Relaxed structures: Fm-3m Ag(110) on Pnma SrCaGe(001)

10 cells of Ag(110) on 3 of SrCaGe(001), with [001] along [100]; the film is strained by +2.3% and −0.9% in the plane and −0.1% along its normal. The learned potential PET-MAD placed the film on the substrate, for up to three pairs of terminations. DFT then relaxed up to 6 Å on each side of the interface, with the rest of the substrate held and the rest of the film rigid, and the same atoms of each slab alone.

The interface (Ag80Ca30Ge30Sr30), relaxed in r2SCAN+rVV10:
170
Lattice="0 8.089 0 -14.768 0 0 0 0 48" pbc="T T F"
Sr -11.074 3.718 7.433
Sr -6.151 3.718 7.433
Sr -1.229 3.718 7.433
Ca -13.543 7.097 8.249
Ca -8.62 7.097 8.249
Ca -3.697 7.097 8.249
Ge -13.539 1.967 8.267
Ge -8.616 1.967 8.267
Ge -3.693 1.967 8.267
Ca -11.076 1.132 9.733
Ca -6.154 1.132 9.733
Ca -1.231 1.132 9.733
Ge -11.081 6.144 9.869
Ge -6.159 6.144 9.869
Ge -1.236 6.144 9.869
Sr -13.538 3.943 10.666
Sr -8.615 3.943 10.666
Sr -3.693 3.943 10.666
Sr -13.536 7.968 11.937
Sr -8.614 7.968 11.937
Sr -3.691 7.968 11.937
Ge -11.076 2.159 12.624
Ge -6.153 2.159 12.624
Ge -1.231 2.159 12.624
Ca -11.076 5.239 12.914
Ca -6.153 5.239 12.914
Ca -1.231 5.239 12.914
Ca -13.537 2.85 14.267
Ca -8.615 2.85 14.267
Ca -3.692 2.85 14.267
Ge -13.537 5.931 14.557
Ge -8.615 5.931 14.557
Ge -3.692 5.931 14.557
Sr -11.076 0.174 15.222
Sr -6.153 0.174 15.222
Sr -1.231 0.174 15.222
Sr -11.076 4.219 16.517
Sr -6.153 4.219 16.517
Sr -1.231 4.219 16.517
Ge -13.537 1.886 17.181
Ge -8.615 1.886 17.181
Ge -3.692 1.886 17.181
Ca -13.537 6.894 17.472
Ca -8.615 6.894 17.472
Ca -3.692 6.894 17.472
Ca -11.076 1.195 18.825
Ca -6.153 1.195 18.825
Ca -1.231 1.195 18.825
Ge -11.076 6.203 19.115
Ge -6.153 6.203 19.115
Ge -1.231 6.203 19.115
Sr -13.537 3.87 19.78
Sr -8.615 3.87 19.78
Sr -3.692 3.87 19.78
Sr -13.537 7.915 21.074
Sr -8.615 7.915 21.074
Sr -3.692 7.915 21.074
Ge -11.076 2.159 21.739
Ge -6.153 2.159 21.739
Ge -1.231 2.159 21.739
Ca -11.076 5.239 22.029
Ca -6.153 5.239 22.029
Ca -1.231 5.239 22.029
Ca -13.537 2.85 23.383
Ca -8.615 2.85 23.383
Ca -3.692 2.85 23.383
Ge -13.537 5.931 23.673
Ge -8.615 5.931 23.673
Ge -3.692 5.931 23.673
Sr -11.067 0.162 24.365
Sr -6.201 0.168 24.356
Sr -1.192 0.164 24.364
Sr -1.245 4.102 25.542
Sr -11.08 4.121 25.61
Sr -6.135 4.123 25.565
Ge -13.547 1.863 26.301
Ge -8.612 1.869 26.306
Ge -3.692 1.901 26.294
Ca -3.7 6.976 26.463
Ca -13.532 6.977 26.638
Ca -8.618 6.991 26.696
Ge -1.306 6.093 27.936
Ge -6.047 6.111 28.017
Ca -6.056 1.031 28.138
Ca -11.108 1.037 28.179
Ca -1.34 0.971 28.164
Ge -11.104 6.042 28.16
Sr -13.683 4.037 28.682
Sr -8.522 4.034 28.693
Sr -3.649 4.147 28.74
Ag -3.881 7.214 29.731
Ag -12.662 6.615 30.299
Ag -9.721 6.532 30.371
Ag -6.761 6.31 30.476
Ag -0.893 6.271 30.455
Ag -3.843 1.946 30.675
Ag -12.671 2.06 30.748
Ag -9.753 2.112 30.766
Ag -6.762 2.227 30.773
Ag -0.901 2.267 30.765
Ag -11.226 4.335 31.751
Ag -5.261 4.261 31.914
Ag -14.217 0.143 31.998
Ag -5.319 0.093 32.026
Ag -2.347 0.075 31.975
Ag -8.226 0.154 32.022
Ag -14.138 4.298 31.962
Ag -8.28 4.3 31.973
Ag -2.395 4.262 31.956
Ag -11.202 0.152 32.085
Ag -12.693 6.239 33.385
Ag -9.739 6.232 33.4
Ag -6.781 6.219 33.418
Ag -3.832 6.224 33.418
Ag -0.881 6.225 33.411
Ag -12.7 2.246 33.507
Ag -9.734 2.25 33.52
Ag -6.793 2.218 33.53
Ag -3.828 2.219 33.479
Ag -0.87 2.207 33.524
Ag -14.163 0.16 34.888
Ag -11.218 0.176 34.897
Ag -8.269 0.16 34.897
Ag -5.305 0.171 34.882
Ag -2.358 0.168 34.868
Ag -5.306 4.242 34.881
Ag -2.353 4.241 34.889
Ag -14.172 4.257 34.893
Ag -11.22 4.263 34.853
Ag -8.261 4.257 34.899
Ag -12.693 2.209 36.342
Ag -9.739 2.209 36.342
Ag -6.786 2.209 36.342
Ag -3.832 2.209 36.342
Ag -0.878 2.209 36.342
Ag -12.693 6.253 36.342
Ag -9.739 6.253 36.342
Ag -6.786 6.253 36.342
Ag -3.832 6.253 36.342
Ag -0.878 6.253 36.342
Ag -14.166 0.186 37.762
Ag -11.213 0.186 37.762
Ag -8.259 0.186 37.762
Ag -5.306 0.186 37.762
Ag -2.352 0.186 37.762
Ag -14.166 4.231 37.762
Ag -11.213 4.231 37.762
Ag -8.259 4.231 37.762
Ag -5.306 4.231 37.762
Ag -2.352 4.231 37.762
Ag -12.691 2.208 39.259
Ag -9.738 2.208 39.259
Ag -6.784 2.208 39.259
Ag -3.831 2.208 39.259
Ag -0.877 2.208 39.259
Ag -12.691 6.253 39.259
Ag -9.738 6.253 39.259
Ag -6.784 6.253 39.259
Ag -3.831 6.253 39.259
Ag -0.877 6.253 39.259
Ag -14.171 0.186 40.575
Ag -11.217 0.186 40.575
Ag -8.264 0.186 40.575
Ag -5.31 0.186 40.575
Ag -2.357 0.186 40.575
Ag -14.171 4.231 40.575
Ag -11.217 4.231 40.575
Ag -8.264 4.231 40.575
Ag -5.31 4.231 40.575
Ag -2.357 4.231 40.575

The strained slab of Fm-3m Ag(110) alone (Ag80), relaxed in r2SCAN+rVV10:
80
Lattice="0 8.089 0 -14.768 0 0 0 0 23.04" pbc="T T F"
Ag -12.687 2.218 6.565
Ag -9.736 2.213 6.568
Ag -6.78 2.214 6.568
Ag -3.826 2.214 6.567
Ag -0.872 2.212 6.565
Ag -3.825 6.25 6.566
Ag -12.689 6.253 6.57
Ag -9.735 6.254 6.567
Ag -6.781 6.253 6.565
Ag -0.872 6.253 6.562
Ag -14.165 0.191 7.88
Ag -11.212 0.187 7.881
Ag -8.255 0.189 7.877
Ag -5.302 0.19 7.876
Ag -2.346 0.188 7.879
Ag -14.17 4.233 7.882
Ag -11.207 4.234 7.885
Ag -8.256 4.234 7.883
Ag -5.303 4.235 7.885
Ag -2.345 4.23 7.883
Ag -12.691 2.21 9.381
Ag -9.733 2.21 9.382
Ag -6.783 2.209 9.384
Ag -3.829 2.208 9.383
Ag -0.878 2.213 9.385
Ag -12.693 6.258 9.385
Ag -9.739 6.258 9.386
Ag -6.784 6.262 9.382
Ag -3.832 6.258 9.381
Ag -0.877 6.265 9.382
Ag -14.173 0.192 10.8
Ag -11.217 0.193 10.798
Ag -8.264 0.19 10.799
Ag -5.311 0.19 10.799
Ag -2.359 0.188 10.798
Ag -14.172 4.234 10.794
Ag -11.219 4.231 10.796
Ag -8.262 4.235 10.796
Ag -5.309 4.234 10.797
Ag -2.357 4.238 10.795
Ag -12.696 2.212 12.246
Ag -9.743 2.212 12.246
Ag -6.789 2.212 12.246
Ag -3.836 2.212 12.246
Ag -0.882 2.212 12.246
Ag -12.696 6.256 12.246
Ag -9.743 6.256 12.246
Ag -6.789 6.256 12.246
Ag -3.836 6.256 12.246
Ag -0.882 6.256 12.246
Ag -14.17 0.189 13.665
Ag -11.216 0.189 13.665
Ag -8.263 0.189 13.665
Ag -5.309 0.189 13.665
Ag -2.356 0.189 13.665
Ag -14.17 4.234 13.665
Ag -11.216 4.234 13.665
Ag -8.263 4.234 13.665
Ag -5.309 4.234 13.665
Ag -2.356 4.234 13.665
Ag -12.695 2.211 15.163
Ag -9.742 2.211 15.163
Ag -6.788 2.211 15.163
Ag -3.834 2.211 15.163
Ag -0.881 2.211 15.163
Ag -12.695 6.256 15.163
Ag -9.742 6.256 15.163
Ag -6.788 6.256 15.163
Ag -3.834 6.256 15.163
Ag -0.881 6.256 15.163
Ag -14.175 0.189 16.478
Ag -11.221 0.189 16.478
Ag -8.268 0.189 16.478
Ag -5.314 0.189 16.478
Ag -2.36 0.189 16.478
Ag -14.175 4.234 16.478
Ag -11.221 4.234 16.478
Ag -8.268 4.234 16.478
Ag -5.314 4.234 16.478
Ag -2.36 4.234 16.478
